Relaxed structures: C2/m TaSb2(20-1) on Pm-3m Fe4N(100)

2 cells of TaSb2(20-1) on 4 of Fe4N(100), with [010] along [010]; the film is strained by +4.8% and +3.2% in the plane and −1.8% along its normal. The learned potential PET-MAD placed the film on the substrate, for up to three pairs of terminations. DFT then relaxed up to 6 Å on each side of the interface, with the rest of the substrate held and the rest of the film rigid, and the same atoms of each slab alone.

The interface (64 Fe, 16 N, 24 Sb and 12 Ta atoms), relaxed in r2SCAN+rVV10:
116
Lattice="3.7894 0 0 0 15.1576 0 0 0 43.2" pbc="T T F"
Fe 1.895 0 7.489
Fe 0 1.895 7.489
N 1.895 1.895 7.489
Fe 1.895 3.789 7.489
Fe 0 5.684 7.489
N 1.895 5.684 7.489
Fe 1.895 7.579 7.489
Fe 0 9.473 7.489
N 1.895 9.473 7.489
Fe 1.895 11.368 7.489
Fe 0 13.263 7.489
N 1.895 13.263 7.489
Fe 0 0 9.384
Fe 1.895 1.895 9.384
Fe 0 3.789 9.384
Fe 1.895 5.684 9.384
Fe 0 7.579 9.384
Fe 1.895 9.473 9.384
Fe 0 11.368 9.384
Fe 1.895 13.263 9.384
Fe 1.895 0 11.279
Fe 0 1.895 11.279
N 1.895 1.895 11.279
Fe 1.895 3.789 11.279
Fe 0 5.684 11.279
N 1.895 5.684 11.279
Fe 1.895 7.579 11.279
Fe 0 9.473 11.279
N 1.895 9.473 11.279
Fe 1.895 11.368 11.279
Fe 0 13.263 11.279
N 1.895 13.263 11.279
Fe 0 0 13.173
Fe 1.895 1.895 13.173
Fe 0 3.789 13.173
Fe 1.895 5.684 13.173
Fe 0 7.579 13.173
Fe 1.895 9.473 13.173
Fe 0 11.368 13.173
Fe 1.895 13.263 13.173
Fe 1.895 0 15.068
Fe 0 1.895 15.068
N 1.895 1.895 15.068
Fe 1.895 3.789 15.068
Fe 0 5.684 15.068
N 1.895 5.684 15.068
Fe 1.895 7.579 15.068
Fe 0 9.473 15.068
N 1.895 9.473 15.068
Fe 1.895 11.368 15.068
Fe 0 13.263 15.068
N 1.895 13.263 15.068
Fe 1.895 1.919 16.925
Fe 1.895 9.451 16.949
Fe 0 11.355 16.928
Fe 1.895 13.235 16.947
Fe 0 3.84 16.972
Fe 1.895 5.696 16.998
Fe 0 7.559 17.033
Fe 0 15.141 16.963
Fe 1.895 0.017 18.765
Fe 0 1.946 18.766
N 1.895 1.925 18.778
Fe 1.894 3.84 18.811
N 1.895 9.511 18.843
Fe 0 9.558 18.822
Fe 1.895 11.389 18.808
Fe 0.001 13.22 18.835
N 1.895 13.275 18.833
N 1.895 5.724 18.908
Fe 1.895 7.628 18.888
Fe 0 5.704 19.003
Fe 0 7.716 20.544
Fe 0.001 15.148 20.48
Fe 1.896 2.106 20.643
Fe 3.788 3.768 20.658
Fe 0 11.448 20.725
Fe 1.895 5.733 20.829
Fe 1.896 9.706 20.752
Fe 1.895 13.283 20.765
Sb 1.896 0.299 22.381
Ta 3.789 5.723 22.542
Sb 1.894 7.861 22.57
Sb 1.894 3.624 22.745
Sb 1.896 11.299 22.775
Ta 0.002 13.412 22.907
Ta 0 7.511 24.788
Ta 1.896 14.713 24.94
Sb 0.002 1.701 25.205
Sb 1.895 9.579 25.252
Sb 1.895 5.493 25.558
Sb 0.002 12.693 25.684
Sb 0 7.101 27.668
Sb 1.895 14.679 27.668
Sb 0.004 2.826 27.993
Sb 1.899 10.405 27.993
Ta 1.895 4.964 28.615
Ta 0 12.543 28.615
Ta 0.003 0.423 29.706
Ta 1.897 8.002 29.706
Sb 1.896 2.562 30.331
Sb 0.001 10.141 30.331
Sb 0.001 5.865 30.657
Sb 1.895 13.444 30.657
Sb 3.789 0.192 32.584
Sb 1.894 7.77 32.584
Sb 1.897 3.535 33.033
Sb 0.002 11.114 33.033
Ta 0.002 5.679 33.579
Ta 1.896 13.257 33.579
Ta 1.892 1.088 34.556
Ta 3.787 8.667 34.556
Sb 0.002 3.189 35.392
Sb 1.897 10.768 35.392
Sb 1.891 6.697 35.606
Sb 3.786 14.276 35.606

The strained slab of C2/m TaSb2(20-1) alone (24 Sb and 12 Ta atoms), relaxed in r2SCAN+rVV10:
36
Lattice="3.7894 0 0 0 15.1576 0 0 0 25.92" pbc="T T F"
Sb 1.895 6.256 6.467
Sb 0 13.835 6.467
Sb 1.895 2.215 6.675
Sb 0 9.793 6.675
Ta 0 4.334 7.555
Ta 1.895 11.913 7.555
Ta 0.001 7.189 8.511
Ta 1.896 14.768 8.511
Sb 0.001 1.82 8.998
Sb 1.895 9.399 8.998
Sb 1.896 5.181 9.537
Sb 0.001 12.759 9.537
Sb 0.003 7.076 11.472
Sb 1.898 14.655 11.472
Sb 0.007 2.801 11.797
Sb 1.902 10.38 11.797
Ta 1.897 4.94 12.419
Ta 0.003 12.518 12.419
Ta 0.006 0.398 13.51
Ta 1.9 7.977 13.51
Sb 1.899 2.537 14.134
Sb 0.004 10.116 14.134
Sb 0.004 5.84 14.461
Sb 1.898 13.419 14.461
Sb 0.002 0.167 16.388
Sb 1.897 7.746 16.388
Sb 1.899 3.51 16.837
Sb 0.005 11.089 16.837
Ta 0.004 5.654 17.383
Ta 1.899 13.233 17.383
Ta 1.895 1.063 18.36
Ta 0 8.642 18.36
Sb 0.005 3.164 19.195
Sb 1.9 10.743 19.195
Sb 1.894 6.673 19.409
Sb 3.789 14.251 19.409
